Relaxed point defects in Bi2O2S (Pnnm)

Each is one defect in a periodic cell, named by the atoms that it adds and removes. Nearby atoms may have rearranged, and its site needn't be the most stable one. Unless it was free, the lattice is the bulk crystal's, which may come from another functional.

One interstitial H atom (Bi32HO32S16, charge +1), loosely relaxed in r2SCAN:
81
Lattice="-7.8404 0 7.6979 -7.8404 0 -7.6979 0 -11.9647 0" pbc="T T T"
Bi -9.353 -10.223 -5.781
O -7.539 -8.96 -5.773
H -8.504 -6.193 -5.774
S -6.04 -5.907 -5.772
O -8.146 -2.952 -5.773
Bi -6.313 -1.692 -5.767
Bi -4.356 -4.24 -3.862
S -7.818 -11.947 -3.835
O -9.496 -8.966 -3.84
O -5.571 -8.96 -3.842
Bi -11.385 -7.775 -3.802
Bi -7.391 -7.733 -3.776
Bi -8.21 -4.168 -3.795
O -10.1 -2.981 -3.829
O -6.196 -2.975 -3.829
Bi -13.289 -10.279 -1.919
Bi -9.363 -10.257 -1.931
Bi -5.451 -10.278 -1.95
O -11.457 -9.01 -1.915
O -7.525 -9.011 -1.896
O -3.617 -9.011 -1.933
S -9.801 -5.983 -1.899
S -5.882 -5.986 -1.92
O -12.07 -2.969 -1.907
O -8.139 -2.95 -1.901
O -4.231 -2.972 -1.943
Bi -10.239 -1.706 -1.903
Bi -6.296 -1.693 -1.882
Bi -2.401 -1.71 -1.924
Bi -15.232 -7.739 -0.064
Bi -0.37 -4.174 -0.063
O -13.41 -8.961 -0.013
O -9.49 -8.96 -0.001
O -5.561 -8.985 -0.009
O -1.656 -8.97 -0.015
Bi -3.544 -7.78 -0.037
Bi -11.308 -7.706 -0.001
Bi -7.404 -7.725 0.023
Bi -8.288 -4.268 -0.003
Bi -12.195 -4.24 -0.001
Bi -4.348 -4.243 -0.038
O -14.037 -2.976 -0.014
O -10.118 -3.017 0.008
O -6.176 -3.017 0.003
O -2.26 -2.986 -0.012
S -11.765 -0.001 0.005
S -7.849 -0.017 0.007
S -3.944 -0.023 -0.016
Bi -5.444 -10.27 1.918
Bi -13.302 -10.216 1.917
Bi -9.385 -10.243 1.916
O -11.457 -8.98 1.925
O -7.526 -9.011 1.925
O -3.609 -9.008 1.925
S -9.804 -5.983 1.925
S -5.777 -6.044 1.926
S -2.014 -5.938 1.925
O -12.082 -2.963 1.924
O -8.146 -2.984 1.924
O -4.207 -3.001 1.925
Bi -10.223 -1.731 1.934
Bi -6.3 -1.747 1.932
Bi -2.387 -1.733 1.933
S -11.756 -11.957 3.845
O -9.49 -8.96 3.844
Bi -7.405 -7.725 3.839
Bi -8.286 -4.267 3.84
O -10.118 -3.017 3.848
S -7.839 -0.005 3.841
O -5.561 -8.984 3.853
Bi -11.307 -7.705 3.862
Bi -4.348 -4.238 3.879
O -6.178 -3.015 3.854
S -3.934 -0.015 3.864
O -7.525 -9.014 5.747
S -9.793 -5.99 5.749
Bi -9.364 -10.261 5.759
S -5.881 -5.986 5.77
O -8.14 -2.951 5.75
Bi -6.3 -1.692 5.753
S -7.826 -11.955 7.685

One interstitial H atom (Bi32HO32S16, charge -1), loosely relaxed in r2SCAN:
81
Lattice="-7.8404 0 7.6979 -7.8404 0 -7.6979 0 -11.9647 0" pbc="T T T"
O -7.524 -9.05 -5.794
O -8.288 -3.094 -5.772
Bi -6.365 -1.703 -5.761
Bi -9.398 -10.257 -5.726
S -11.722 -11.896 -3.857
S -7.802 -11.921 -3.929
O -9.491 -8.931 -3.886
Bi -11.316 -7.69 -3.873
Bi -7.41 -7.725 -3.862
Bi -4.351 -4.259 -3.853
O -5.551 -8.904 -3.806
Bi -8.272 -4.277 -3.827
O -6.209 -3.105 -3.759
O -10.126 -3.029 -3.813
Bi -13.213 -10.247 -1.953
Bi -9.408 -10.249 -1.86
Bi -5.527 -10.208 -1.926
O -11.427 -8.958 -1.946
O -3.613 -9.007 -1.925
O -7.507 -8.944 -1.928
S -13.73 -5.969 -1.91
S -9.82 -5.981 -1.927
S -5.872 -5.986 -1.926
O -8.157 -2.963 -1.917
O -4.239 -3.011 -1.924
O -12.077 -2.92 -1.895
Bi -6.237 -1.773 -1.915
Bi -10.192 -1.739 -1.925
Bi -2.356 -1.718 -1.837
S -11.333 -11.641 -0.093
S -0.384 -0.279 -0.069
S -7.722 -11.84 -0.021
O -13.383 -8.959 -0.034
O -5.573 -8.955 -0.01
O -1.66 -8.987 -0.009
O -9.457 -8.895 -0.029
Bi -15.244 -7.762 0.012
Bi -11.339 -7.663 0.007
Bi -7.393 -7.669 -0.007
Bi -3.477 -7.727 0.008
Bi -4.364 -4.297 -0.01
Bi -0.421 -4.306 0.003
Bi -12.202 -4.203 0.009
Bi -8.288 -4.242 0.006
O -2.297 -3.062 -0.023
O -14.066 -3.001 -0.016
O -10.105 -2.979 0.007
O -6.184 -3.013 -0.004
S -4.025 -0.107 -0.026
H -13.586 -0.093 0.88
Bi -13.223 -10.27 1.912
Bi -9.386 -10.196 1.858
Bi -5.492 -10.233 1.904
O -3.638 -8.994 1.914
O -11.341 -8.904 1.923
O -7.514 -8.946 1.927
S -13.719 -5.982 1.903
S -5.878 -5.978 1.943
S -1.959 -6.041 1.897
S -9.797 -5.935 1.898
O -8.123 -2.965 1.915
O -4.243 -3.018 1.931
O -12.084 -2.911 1.911
Bi -2.358 -1.784 1.894
Bi -6.264 -1.732 1.922
Bi -10.208 -1.713 1.995
Bi -8.277 -4.266 3.824
O -10.105 -3.021 3.824
S -7.864 -0.057 3.842
S -11.819 -0.041 3.759
O -5.58 -8.974 3.867
O -9.479 -8.942 3.872
Bi -11.333 -7.705 3.875
Bi -7.418 -7.728 3.885
Bi -4.357 -4.237 3.885
O -6.186 -2.98 3.876
Bi -9.405 -10.231 5.755
O -7.532 -9.036 5.793
S -9.798 -5.975 5.759
O -8.173 -2.999 5.758
Bi -6.389 -1.711 5.779

One interstitial Li atom (Bi32LiO32S16, charge +1), loosely relaxed in r2SCAN:
81
Lattice="-7.8404 0 7.6979 -7.8404 0 -7.6979 0 -11.9647 0" pbc="T T T"
O -7.577 -9.099 -5.768
O -8.135 -2.984 -5.758
Bi -6.305 -1.718 -5.751
Bi -9.486 -10.266 -5.673
S -9.762 -6.039 -5.748
O -5.566 -8.964 -3.852
Bi -7.457 -7.781 -3.899
S -11.742 -11.938 -3.825
O -9.505 -8.955 -3.82
Bi -11.335 -7.674 -3.827
Bi -8.236 -4.252 -3.82
Bi -4.287 -4.2 -3.814
O -10.099 -3.02 -3.836
O -6.174 -3.013 -3.843
S -7.823 -0.041 -3.792
Bi -13.205 -10.27 -1.988
O -3.604 -8.989 -1.953
Bi -9.344 -10.241 -1.886
Bi -5.471 -10.215 -1.921
O -11.43 -8.99 -1.909
O -7.511 -8.99 -1.928
S -13.676 -6.071 -1.875
S -9.821 -5.982 -1.903
S -5.902 -5.939 -1.9
O -12.048 -2.957 -1.919
O -8.141 -2.973 -1.916
O -4.206 -2.99 -1.93
Bi -10.202 -1.701 -1.916
Bi -6.293 -1.715 -1.908
Bi -2.379 -1.72 -1.88
S -11.725 -11.957 0.005
S -7.819 -11.956 0.009
Li -15.395 -9.866 -0.041
O -1.667 -9.159 0.004
O -13.507 -8.976 0.008
O -9.458 -8.941 0.004
O -5.542 -8.947 0.007
Bi -3.352 -7.759 0.014
Bi -11.278 -7.687 0.008
Bi -7.348 -7.667 0.023
Bi -15.024 -7.345 0.031
Bi -4.404 -4.324 0.003
Bi -12.11 -4.187 0.007
Bi -8.246 -4.249 -0.002
Bi -0.421 -4.189 0.001
O -14.015 -3.012 0.012
O -10.093 -2.984 0.01
O -6.188 -3.028 0.014
O -2.255 -2.999 0.016
S -0.088 -0.176 0.014
S -3.965 -0.082 0.013
Bi -9.353 -10.237 1.88
Bi -5.472 -10.219 1.911
O -11.436 -8.985 1.925
O -7.513 -8.993 1.947
S -13.671 -6.058 1.902
S -9.818 -5.979 1.922
S -5.889 -5.954 1.924
O -12.044 -2.959 1.936
O -8.142 -2.977 1.932
O -4.208 -2.99 1.949
Bi -6.294 -1.724 1.94
Bi -2.372 -1.728 1.908
Bi -13.233 -10.242 1.97
O -3.602 -8.996 1.967
Bi -10.195 -1.705 1.956
O -9.514 -8.954 3.824
Bi -11.338 -7.666 3.84
Bi -8.24 -4.258 3.827
Bi -4.284 -4.199 3.827
S -7.838 -0.049 3.815
S -11.738 -11.949 3.855
O -5.563 -8.97 3.86
Bi -7.449 -7.792 3.942
O -10.098 -3.02 3.86
O -6.172 -3.015 3.869
Bi -9.502 -10.272 5.65
O -7.591 -9.11 5.781
S -9.777 -6.022 5.768
O -8.135 -2.987 5.774
Bi -6.309 -1.723 5.786

One interstitial Ag atom (AgBi32O32S16, charge +1), loosely relaxed in r2SCAN:
81
Lattice="-7.8404 0 7.6979 -7.8404 0 -7.6979 0 -11.9647 0" pbc="T T T"
O -7.749 -9.058 -5.773
O -8.007 -3.001 -5.76
Bi -6.181 -1.718 -5.809
Bi -9.68 -10.323 -5.718
S -5.88 -5.974 -5.359
S -11.689 -11.947 -3.895
O -9.665 -9.009 -3.857
O -5.725 -8.977 -3.89
Bi -7.655 -7.771 -3.888
Bi -8.032 -4.224 -3.873
Bi -11.59 -7.749 -3.833
Bi -4.133 -4.191 -3.822
O -9.944 -2.965 -3.843
O -6.05 -2.993 -3.826
S -7.854 -0.013 -3.784
Bi -5.676 -10.254 -2.006
O -3.769 -9.004 -1.969
Bi -9.966 -1.644 -1.999
Bi -9.54 -10.257 -1.949
Bi -13.447 -10.245 -1.89
O -11.597 -8.975 -1.941
O -7.646 -9.006 -1.948
S -9.846 -6.017 -1.873
S -1.906 -5.962 -1.869
O -8.006 -2.959 -1.922
O -4.115 -2.958 -1.899
O -11.86 -2.911 -1.933
Bi -6.136 -1.705 -1.908
S -5.86 -5.99 -1.844
Bi -2.247 -1.716 -1.849
S -11.765 -11.862 -0.01
S -7.805 -11.933 0.001
O -1.897 -9.13 -0.031
O -13.667 -9.013 -0.038
O -9.564 -8.965 -0.034
O -5.688 -8.995 -0.026
Bi -0.044 -7.977 -0.038
Bi -3.744 -7.768 -0.023
Bi -7.514 -7.684 -0.022
Bi -11.274 -7.625 -0.031
Ag -13.722 -5.992 -0.002
Bi -4.271 -4.286 0.02
Bi -0.484 -4.34 0.03
Bi -8.047 -4.2 0.019
Bi -11.739 -3.982 0.034
O -13.783 -2.95 0.032
O -6.088 -2.984 0.025
O -2.199 -3.009 0.031
O -9.878 -2.841 0.026
S -15.637 -0.097 0.017
S -3.891 -0.03 0.011
Bi -13.451 -10.242 1.793
S -5.863 -6.005 1.841
Bi -9.553 -10.251 1.85
Bi -5.671 -10.262 1.902
O -11.598 -8.968 1.888
O -7.65 -9.016 1.897
O -3.764 -9.015 1.918
S -9.847 -6.023 1.86
S -1.909 -5.964 1.874
O -4.12 -2.964 1.943
Bi -2.263 -1.71 1.934
O -8.005 -2.968 1.963
O -11.857 -2.901 1.985
Bi -6.136 -1.714 1.994
Bi -9.949 -1.64 2.087
O -9.67 -9.007 3.796
O -5.722 -8.984 3.826
Bi -7.65 -7.779 3.831
Bi -11.587 -7.739 3.777
S -7.874 -0.034 3.791
S -11.684 -11.932 3.901
Bi -8.035 -4.232 3.923
Bi -4.128 -4.196 3.87
O -9.942 -2.965 3.899
O -6.049 -3 3.882
S -5.879 -6.008 5.354
Bi -9.696 -10.329 5.614
O -7.751 -9.07 5.71
O -8.008 -3.005 5.806
Bi -6.179 -1.72 5.891

One interstitial Ag atom (AgBi32O32S16, charge +3), loosely relaxed in r2SCAN:
81
Lattice="-7.8404 0 7.6979 -7.8404 0 -7.6979 0 -11.9647 0" pbc="T T T"
Bi -9.467 -10.181 -5.775
O -8.122 -3.002 -5.758
O -7.525 -8.99 -5.738
S -9.794 -5.989 -5.74
Bi -6.274 -1.839 -5.592
Bi -11.328 -7.613 -3.878
O -10.09 -3.053 -3.853
S -7.763 -0.03 -3.896
S -11.738 -11.833 -3.808
O -9.513 -8.902 -3.843
O -5.599 -8.886 -3.79
Bi -7.505 -7.669 -3.783
Bi -8.274 -4.332 -3.821
Bi -4.299 -4.284 -3.821
O -6.15 -3.04 -3.807
Bi -13.34 -10.134 -2.176
O -11.486 -8.941 -1.95
S -9.751 -6.005 -1.967
Bi -9.474 -10.186 -1.933
Bi -5.488 -10.212 -1.866
O -7.565 -8.957 -1.911
O -3.629 -8.945 -1.909
S -5.852 -5.955 -1.933
S -13.716 -5.944 -1.895
O -12.083 -2.954 -1.949
O -8.12 -2.977 -1.926
O -4.204 -2.993 -1.927
Bi -10.162 -1.787 -1.929
Bi -2.332 -1.781 -1.916
Bi -6.278 -1.716 -1.873
Ag -13.694 -11.918 -0.007
S -3.901 -11.889 0
S -11.345 -11.836 -0.004
O -13.412 -8.937 0.007
O -9.552 -8.95 -0.006
O -5.598 -8.918 -0.006
O -1.663 -8.939 0
Bi -15.238 -7.705 0.015
Bi -11.463 -7.724 0.011
Bi -7.499 -7.681 0.011
Bi -3.512 -7.671 0.009
Bi -12.224 -4.286 -0.005
Bi -8.231 -4.263 -0.007
Bi -4.33 -4.279 -0.009
Bi -0.335 -4.258 -0.01
O -14.027 -3.023 -0.004
O -10.082 -3.01 -0.003
O -6.162 -3.003 -0.001
O -2.221 -3 0.001
S -0.361 -0.09 0.007
S -7.786 -0.018 0.003
Bi -5.49 -10.214 1.847
Bi -9.465 -10.182 1.917
O -7.568 -8.95 1.911
O -3.63 -8.946 1.917
S -9.765 -5.986 1.937
S -13.714 -5.937 1.889
S -5.882 -5.928 1.923
O -8.119 -2.976 1.907
O -4.206 -2.989 1.918
O -12.084 -2.949 1.936
Bi -10.17 -1.779 1.93
Bi -2.324 -1.786 1.917
Bi -6.277 -1.715 1.873
O -11.485 -8.936 1.955
Bi -13.344 -10.112 2.146
S -11.745 -11.861 3.803
O -9.512 -8.905 3.84
O -5.608 -8.887 3.776
Bi -7.511 -7.669 3.818
Bi -8.272 -4.33 3.788
Bi -4.307 -4.287 3.793
O -10.089 -3.046 3.849
O -6.157 -3.039 3.808
Bi -11.333 -7.616 3.908
S -7.75 -0.007 3.905
Bi -6.272 -1.851 5.606
O -7.52 -8.99 5.744
S -9.779 -6.004 5.737
O -8.126 -3.006 5.745
Bi -9.456 -10.185 5.763

One interstitial Ag atom (AgBi32O32S16, charge +2, atomic moments summing to 0.7 μB), loosely relaxed in r2SCAN:
81
Lattice="-7.8404 0 7.6979 -7.8404 0 -7.6979 0 -11.9647 0" pbc="T T T"
Bi -9.454 -10.183 -5.772
S -9.807 -5.972 -5.752
O -8.13 -3.011 -5.758
O -7.532 -8.978 -5.734
Bi -6.279 -1.845 -5.589
Bi -11.322 -7.618 -3.877
O -10.087 -3.042 -3.854
S -7.771 -0.02 -3.889
S -11.739 -11.85 -3.815
O -9.508 -8.901 -3.843
O -5.6 -8.879 -3.781
Bi -7.492 -7.662 -3.786
Bi -8.284 -4.33 -3.82
Bi -4.301 -4.283 -3.82
O -6.159 -3.052 -3.799
Bi -13.336 -10.133 -2.174
O -11.479 -8.941 -1.952
S -9.768 -5.99 -1.958
O -12.072 -2.957 -1.955
Bi -9.461 -10.189 -1.932
Bi -5.487 -10.215 -1.869
O -7.566 -8.952 -1.911
O -3.627 -8.953 -1.908
S -13.705 -5.964 -1.902
S -5.859 -5.959 -1.926
O -8.125 -2.98 -1.924
O -4.199 -2.987 -1.925
Bi -10.169 -1.776 -1.928
Bi -2.335 -1.77 -1.914
Bi -6.285 -1.719 -1.874
Ag -13.69 -11.926 -0.003
S -3.917 -11.909 -0.004
S -11.345 -11.839 -0.002
O -13.415 -8.952 0.008
O -9.544 -8.95 -0.003
O -5.599 -8.917 -0.005
O -1.658 -8.941 -0.001
Bi -15.226 -7.703 0.012
Bi -11.453 -7.729 0.011
Bi -7.488 -7.681 0.011
Bi -3.507 -7.679 0.009
Bi -12.23 -4.282 -0.007
Bi -8.241 -4.263 -0.006
Bi -4.329 -4.273 -0.009
Bi -0.345 -4.257 -0.011
O -14.033 -3.021 -0.005
O -10.083 -3.004 -0.003
O -6.169 -3.01 0
O -2.218 -2.997 0
S -0.36 -0.093 -0.002
S -7.779 -0.007 0.001
Bi -9.452 -10.187 1.919
Bi -5.487 -10.215 1.852
O -3.628 -8.951 1.914
O -7.567 -8.949 1.914
S -13.707 -5.954 1.892
S -9.781 -5.972 1.939
S -5.879 -5.941 1.914
O -12.073 -2.953 1.939
O -8.125 -2.978 1.909
O -4.2 -2.984 1.913
Bi -10.175 -1.769 1.931
Bi -2.328 -1.774 1.916
Bi -6.282 -1.719 1.876
O -11.475 -8.938 1.959
Bi -13.341 -10.11 2.145
S -11.743 -11.869 3.811
O -9.508 -8.902 3.841
O -5.605 -8.881 3.773
Bi -7.495 -7.664 3.818
Bi -8.28 -4.33 3.788
Bi -4.308 -4.285 3.791
O -6.164 -3.052 3.797
O -10.085 -3.038 3.849
S -7.759 -11.963 3.893
Bi -11.327 -7.62 3.907
Bi -6.276 -1.859 5.602
O -7.527 -8.978 5.741
S -9.793 -5.987 5.749
O -8.133 -3.015 5.743
Bi -9.444 -10.186 5.76

One interstitial B atom (BBi32O32S16, charge +3), loosely relaxed in r2SCAN:
81
Lattice="-7.8404 0 7.6979 -7.8404 0 -7.6979 0 -11.9647 0" pbc="T T T"
O -7.599 -9.204 -6.447
Bi -9.583 -10.217 -5.861
S -5.985 -5.813 -5.77
O -8.09 -2.884 -5.775
Bi -6.201 -1.668 -5.724
O -9.479 -8.989 -3.986
S -11.668 -11.955 -3.89
O -5.63 -8.971 -3.906
Bi -4.323 -4.255 -3.902
Bi -8.156 -4.201 -3.905
O -10.066 -3.009 -3.857
Bi -11.293 -7.72 -3.849
Bi -7.313 -7.599 -3.76
O -6.159 -2.993 -3.839
S -7.816 -0.015 -3.841
Bi -13.121 -10.383 -2.087
Bi -9.343 -10.275 -2.037
O -11.406 -9.049 -1.972
O -7.569 -8.952 -1.951
S -5.975 -6.049 -2.014
Bi -2.363 -1.709 -1.987
Bi -5.554 -10.264 -1.939
O -3.755 -8.973 -1.929
S -9.824 -6.121 -1.869
S -1.997 -6.042 -1.88
O -12.029 -2.98 -1.928
O -8.1 -3.016 -1.921
O -4.189 -2.972 -1.917
Bi -10.147 -1.768 -1.878
Bi -6.297 -1.717 -1.89
S -15.497 -11.782 0.002
S -3.886 -11.846 0.002
B -14.904 -9.735 -0.005
O -13.483 -9.496 -0.006
O -9.495 -9.02 -0.003
O -5.709 -9.02 -0.006
O -1.965 -8.815 -0.009
Bi -11.26 -7.723 0.002
Bi -7.594 -7.738 0.005
Bi -3.848 -7.679 0.001
Bi -0.305 -7.239 0.012
Bi -12.191 -4.273 -0.003
Bi -8.179 -4.272 -0.002
Bi -4.19 -4.137 -0.002
Bi -0.276 -4.054 -0.005
O -10.052 -3.063 0.005
O -6.152 -3.023 0.005
O -13.995 -2.907 0.004
O -2.242 -2.946 0.004
S -11.686 -0.118 0.03
S -7.824 -0.025 0.007
Bi -5.55 -10.27 1.903
O -3.754 -8.973 1.923
S -9.827 -6.111 1.864
S -2.003 -6.044 1.871
O -12.035 -2.98 1.93
O -8.095 -3.018 1.921
O -4.186 -2.973 1.915
Bi -10.163 -1.757 1.886
Bi -6.297 -1.719 1.911
Bi -9.34 -10.273 2.004
O -11.398 -9.052 1.974
O -7.567 -8.949 1.951
S -5.976 -6.054 2.019
Bi -2.362 -1.708 2.001
Bi -13.102 -10.394 2.054
Bi -7.311 -7.597 3.773
O -5.627 -8.969 3.896
Bi -11.294 -7.72 3.859
Bi -4.329 -4.255 3.902
Bi -8.167 -4.199 3.891
O -10.073 -3.017 3.872
O -6.158 -2.994 3.852
S -11.682 -0.008 3.898
S -7.808 -0.01 3.853
O -9.477 -8.984 3.976
Bi -6.205 -1.665 5.739
Bi -9.573 -10.217 5.835
S -5.963 -5.823 5.76
O -8.087 -2.881 5.771
O -7.593 -9.206 6.431

One interstitial B atom (BBi32O32S16, charge +1), loosely relaxed in r2SCAN:
81
Lattice="-7.8404 0 7.6979 -7.8404 0 -7.6979 0 -11.9647 0" pbc="T T T"
O -7.531 -9.318 -5.862
Bi -9.601 -10.255 -5.815
S -5.933 -5.881 -5.775
O -8.159 -2.942 -5.751
Bi -6.335 -1.691 -5.605
Bi -7.228 -7.845 -3.96
O -5.413 -9.052 -3.859
O -9.526 -8.955 -3.914
Bi -11.334 -7.674 -3.851
Bi -4.371 -4.294 -3.852
Bi -8.268 -4.355 -3.836
O -10.137 -3.057 -3.841
O -6.204 -3.07 -3.816
S -8.004 -0.244 -3.783
S -4.261 -0.457 -3.568
S -5.902 -6.061 -2.062
Bi -13.337 -10.222 -2.018
Bi -9.422 -10.173 -1.973
O -7.503 -9.017 -2.01
S -9.794 -5.949 -1.976
Bi -5.455 -10.242 -1.9
O -11.528 -8.989 -1.922
O -3.593 -9 -1.929
O -8.173 -3.072 -1.917
O -4.206 -3.065 -1.873
O -12.081 -2.979 -1.926
Bi -10.101 -1.753 -1.917
Bi -6.321 -1.757 -1.909
Bi -2.421 -1.766 -1.884
S -11.847 -0.111 -0.223
O -9.467 -8.855 -0.142
Bi -7.414 -7.672 -0.105
S -3.853 -11.902 0.045
O -5.582 -8.93 -0.046
O -1.709 -8.938 0.022
Bi -3.515 -7.667 -0.039
Bi -11.222 -7.536 -0.025
O -10.091 -3.007 0.048
O -14.019 -2.943 0.022
S -7.893 -0.034 -0.028
S -15.439 -11.568 0.129
O -13.805 -9.183 0.051
Bi -8.243 -4.282 0.051
Bi -4.319 -4.252 0.074
Bi -12.183 -4.21 0.075
Bi -0.381 -4.166 0.056
O -6.176 -3.033 0.073
O -2.272 -2.997 0.06
B -14.58 -9.994 0.906
O -11.408 -8.668 1.812
S -9.837 -5.917 1.836
Bi -9.271 -10.281 1.877
Bi -5.517 -10.176 1.89
O -7.487 -8.866 1.853
O -3.671 -8.945 1.911
S -5.947 -5.915 1.9
S -2.068 -5.931 1.942
Bi -6.287 -1.698 1.93
O -12.064 -2.989 1.956
O -8.153 -2.959 1.961
O -4.227 -2.975 1.958
Bi -10.156 -1.802 1.981
Bi -2.372 -1.722 2.026
Bi -12.397 -10.689 2.062
Bi -7.445 -7.635 3.731
S -8.002 -11.931 3.752
O -9.548 -8.983 3.802
O -5.62 -8.904 3.796
Bi -11.351 -7.7 3.798
Bi -4.296 -4.252 3.834
S -4.025 -0.036 3.827
Bi -8.178 -4.191 3.927
O -10.07 -3.019 3.885
O -6.181 -2.983 3.87
Bi -9.42 -10.166 5.736
O -7.622 -8.881 5.69
S -5.929 -6.033 5.781
O -8.114 -2.957 5.817
Bi -6.133 -1.742 5.811
S -9.67 -6.095 5.861
Bi -7.575 -7.461 7.398

One interstitial B atom (BBi32O32S16, charge +2, atomic moments summing to 0.7 μB), loosely relaxed in r2SCAN:
81
Lattice="-7.8404 0 7.6979 -7.8404 0 -7.6979 0 -11.9647 0" pbc="T T T"
O -8.112 -2.979 -5.751
Bi -9.477 -10.118 -5.748
O -7.565 -8.918 -5.734
S -5.882 -5.954 -5.732
Bi -6.208 -1.847 -5.636
O -9.518 -8.938 -3.855
Bi -8.258 -4.298 -3.853
S -11.741 -11.896 -3.831
S -7.783 -11.931 -3.77
S -3.864 -11.915 -3.756
O -5.603 -8.873 -3.782
Bi -11.345 -7.642 -3.823
Bi -7.465 -7.636 -3.798
Bi -4.335 -4.318 -3.785
O -6.161 -3.051 -3.772
O -10.073 -2.999 -3.833
Bi -13.399 -10.168 -2.219
Bi -9.396 -10.249 -1.975
O -11.471 -8.969 -1.954
O -12.037 -3.03 -1.952
Bi -5.468 -10.21 -1.925
O -7.583 -8.978 -1.917
O -3.601 -8.958 -1.924
S -13.688 -6.006 -1.943
S -9.745 -6.018 -1.935
S -1.977 -5.952 -1.925
S -5.885 -5.946 -1.901
O -8.158 -2.967 -1.908
O -4.185 -2.956 -1.903
Bi -10.158 -1.815 -1.948
Bi -6.308 -1.707 -1.888
Bi -2.385 -1.711 -1.925
B -13.718 -11.907 -0.39
S -3.847 -11.934 0.026
O -13.449 -8.974 0.019
O -9.554 -9.001 0.005
O -5.594 -8.903 -0.013
O -1.648 -8.931 -0.005
Bi -11.426 -7.78 -0.023
Bi -15.247 -7.706 -0.031
Bi -7.508 -7.71 -0.013
Bi -3.509 -7.672 -0.012
Bi -12.178 -4.297 0.012
Bi -8.229 -4.269 0.011
Bi -4.306 -4.241 0.003
Bi -0.386 -4.23 0.011
O -13.988 -3.022 0.017
O -10.107 -3.015 0.017
O -6.177 -3.009 0.021
O -2.211 -2.962 0.031
S -7.872 -0.018 0.026
S -15.399 -11.887 0.119
S -12.044 -0.093 0.119
Bi -5.49 -10.194 1.84
Bi -9.403 -10.224 1.929
O -11.489 -8.971 1.947
O -7.589 -8.979 1.901
O -3.593 -8.965 1.908
S -9.781 -5.991 1.949
S -5.901 -5.92 1.902
O -8.158 -2.959 1.933
O -4.184 -2.948 1.923
Bi -6.285 -1.722 1.901
Bi -2.354 -1.729 1.941
S -1.994 -5.915 1.952
O -12.035 -3.033 1.966
Bi -10.16 -1.828 1.984
Bi -13.41 -10.103 2.06
O -5.599 -8.824 3.685
O -9.523 -8.935 3.837
Bi -11.342 -7.643 3.822
Bi -7.457 -7.621 3.783
Bi -8.282 -4.32 3.844
Bi -4.306 -4.327 3.765
O -6.158 -3.089 3.758
S -7.715 -11.864 3.895
O -10.077 -3.007 3.863
Bi -6.215 -1.896 5.621
Bi -9.458 -10.155 5.697
O -7.563 -8.931 5.721
O -8.128 -3.013 5.768

One interstitial Cl atom (Bi32ClO32S16, charge -1), loosely relaxed in r2SCAN:
81
Lattice="-7.8404 0 7.6979 -7.8404 0 -7.6979 0 -11.9647 0" pbc="T T T"
Bi -6.325 -1.784 -5.769
Bi -9.385 -10.071 -5.726
O -7.52 -8.823 -5.691
S -9.851 -5.971 -5.716
O -8.148 -3.075 -5.612
S -11.717 -11.899 -3.851
S -7.779 -11.891 -3.925
Bi -4.331 -4.247 -3.871
O -9.489 -8.899 -3.841
O -5.549 -8.879 -3.796
Bi -11.313 -7.616 -3.829
Bi -7.396 -7.624 -3.806
Bi -8.272 -4.288 -3.818
O -10.134 -3.044 -3.803
O -6.179 -3.011 -3.846
O -4.31 -2.997 -1.965
Bi -9.362 -10.225 -1.923
Bi -5.452 -10.181 -1.933
Bi -13.233 -10.139 -1.946
O -7.526 -8.979 -1.92
O -11.383 -8.938 -1.927
O -3.592 -8.935 -1.912
S -13.681 -5.989 -1.941
S -9.779 -5.992 -1.885
S -5.904 -5.99 -1.902
O -12.058 -3 -1.932
O -8.147 -2.933 -1.938
Bi -10.254 -1.731 -1.937
Bi -6.299 -1.705 -1.947
Bi -2.463 -1.728 -1.928
S -11.808 -11.936 0.009
S -7.837 -11.923 -0.004
Cl -15.207 -10.802 0.037
O -9.47 -8.983 0.007
O -5.562 -8.935 0.007
O -13.298 -8.792 0.009
O -1.671 -8.824 0.008
Bi -11.278 -7.661 0.021
Bi -7.405 -7.688 0.02
Bi -15.183 -7.607 0.023
Bi -3.481 -7.611 0.019
Bi -12.149 -4.31 -0.02
Bi -4.411 -4.274 -0.022
Bi -8.256 -4.217 -0.021
Bi -0.441 -4.04 -0.028
O -13.938 -3.116 0
O -2.516 -3.108 -0.007
O -10.101 -2.98 -0.005
O -6.206 -2.944 -0.008
S -0.428 -1.346 -0.034
S -3.873 -0.026 -0.009
Bi -9.368 -10.222 1.922
Bi -5.451 -10.18 1.939
O -7.525 -8.985 1.945
O -11.374 -8.936 1.949
O -3.599 -8.932 1.936
S -13.689 -5.984 1.938
S -9.787 -5.989 1.88
S -5.906 -5.983 1.911
O -12.061 -2.991 1.911
O -4.302 -2.993 1.937
O -8.144 -2.932 1.909
Bi -10.243 -1.733 1.929
Bi -6.293 -1.704 1.931
Bi -2.451 -1.733 1.909
Bi -13.232 -10.131 1.967
O -5.553 -8.891 3.815
Bi -7.396 -7.635 3.848
Bi -8.262 -4.295 3.765
Bi -4.331 -4.251 3.825
O -10.131 -3.052 3.784
O -6.175 -3.014 3.813
S -11.717 -11.897 3.859
S -7.788 -11.922 3.934
O -9.489 -8.911 3.861
Bi -11.306 -7.616 3.876
O -8.131 -3.1 5.576
Bi -9.385 -10.079 5.748
O -7.517 -8.841 5.72
S -9.837 -5.977 5.725
Bi -6.334 -1.775 5.733
